Relaxed point defects in Hf5GaSb3 (P63/mcm)

Each is one defect in a periodic cell, named by the atoms that it adds and removes. Nearby atoms may have rearranged, and its site needn't be the most stable one. Unless it was free, the lattice is the bulk crystal's, which may come from another functional.

One interstitial O atom (Ga2Hf10OSb6), relaxed in r2SCAN with the lattice free:
19
Lattice="0 0 -5.7784 -4.4729 -7.4112 0 -4.4855 7.4215 0" pbc="T T T"
Sb -2.784 -4.477 -4.363
Sb -7.185 -2.914 -4.363
Hf -1.182 -1.935 -4.363
Hf -6.612 0.007 -4.363
Sb -3.581 0.06 -4.363
Hf -1.203 1.951 -4.363
Hf -4.52 -2.486 -2.922
Hf -4.662 2.527 -2.928
Ga -4.458 -7.381 -2.835
Sb -5.714 -4.744 -1.474
Sb -1.873 -2.731 -1.474
Hf -7.669 -1.976 -1.474
Sb -5.403 -0.032 -1.474
Hf -2.482 0.053 -1.474
Hf -7.433 1.981 -1.474
O -3.586 3.452 -1.474
Ga -4.458 -7.381 -0.114
Hf -4.52 -2.486 -0.026
Hf -4.662 2.527 -0.021
